Relaxed crystal structures

LaAgSe2 (P-421m), relaxed in r2SCAN+rVV10:
{"group": "P-42_1m", "cell": {"a": 6.967, "c": 4.538}, "sites": [["Ag", "2a", 0, 0, 0], ["La", "2c", 0, 0.5, 0.2456], ["Se", "4e", 0.2002, 0.7002, 0.7503]]}

SrTe3 (P-421m), relaxed in r2SCAN+rVV10:
{"group": "P-42_1m", "cell": {"a": 7.881, "c": 4.251}, "sites": [["Sr", "2a", 0, 0, 0], ["Te", "2c", 0, 0.5, 0.1153], ["Te", "4e", 0.2048, 0.7048, 0.5055]]}

PbCdTe2 (P-421m), relaxed in r2SCAN+rVV10:
{"group": "P-42_1m", "cell": {"a": 7.51, "c": 4.748}, "sites": [["Cd", "2a", 0, 0, 0], ["Pb", "2c", 0, 0.5, 0.2572], ["Te", "4e", 0.2042, 0.7042, 0.7501]]}

AgSbTe2 (P-421m), relaxed in r2SCAN+rVV10:
{"group": "P-42_1m", "cell": {"a": 7.238, "c": 4.692}, "sites": [["Ag", "2a", 0, 0, 0], ["Sb", "2c", 0, 0.5, 0.3417], ["Te", "4e", 0.2057, 0.7057, 0.7588]]}

NaInSb2 (P-421m), relaxed in r2SCAN:
{"group": "P-42_1m", "cell": {"a": 6.433, "c": 5.999}, "sites": [["In", "2a", 0, 0, 0], ["Na", "2c", 0, 0.5, 0.2502], ["Sb", "4e", 0.1559, 0.6559, 0.7326]]}

NaGaSb2 (P-421m), relaxed in r2SCAN+rVV10:
{"group": "P-42_1m", "cell": {"a": 5.799, "c": 7.662}, "sites": [["Ga", "2a", 0, 0, 0], ["Na", "2c", 0, 0.5, 0.4229], ["Sb", "4e", 0.1728, 0.6728, 0.7968]]}

NaInSb2 (P-421m), relaxed in r2SCAN+rVV10:
{"group": "P-42_1m", "cell": {"a": 6.399, "c": 5.859}, "sites": [["In", "2a", 0, 0, 0], ["Na", "2c", 0, 0.5, 0.2352], ["Sb", "4e", 0.1571, 0.6571, 0.7222]]}

LiInSb2 (P-421m), relaxed in r2SCAN:
{"group": "P-42_1m", "cell": {"a": 6.452, "c": 5.162}, "sites": [["In", "2a", 0, 0, 0], ["Li", "2c", 0, 0.5, 0.1998], ["Sb", "4e", 0.159, 0.659, 0.6908]]}

NaInAs2 (P-421m), relaxed in r2SCAN+rVV10:
{"group": "P-42_1m", "cell": {"a": 5.89, "c": 5.924}, "sites": [["In", "2a", 0, 0, 0], ["Na", "2c", 0, 0.5, 0.2998], ["As", "4e", 0.1469, 0.6469, 0.7544]]}

NaInSb2 (P-421m), relaxed in r2SCAN+rVV10:
{"group": "P-42_1m", "cell": {"a": 6.071, "c": 7.671}, "sites": [["In", "2a", 0, 0, 0], ["Na", "2c", 0, 0.5, 0.4055], ["Sb", "4e", 0.1649, 0.6649, 0.7782]]}

NaInSb2 (P21), relaxed in r2SCAN+rVV10:
{"group": "P2_1", "cell": {"a": 6.234, "b": 6.19, "c": 6.707, "beta": 90.41}, "sites": [["Na", "2a", 0.1093, 0, 0.3214], ["In", "2a", 0.2809, 0.6285, 1.0004], ["Sb", "2a", 0.0843, 0.9752, 0.7795], ["Sb", "2a", 0.4042, 0.2953, 0.7281]]}

NaInSb2 (Aem2), relaxed in r2SCAN+rVV10:
{"group": "Aem2", "cell": {"a": 4.775, "b": 13.167, "c": 7.814}, "sites": [["Na", "4c", 0.1917, 0.25, 0], ["In", "4a", 0, 0, 0.085], ["Sb", "8d", 0.3638, 0.0964, 0.3351]]}
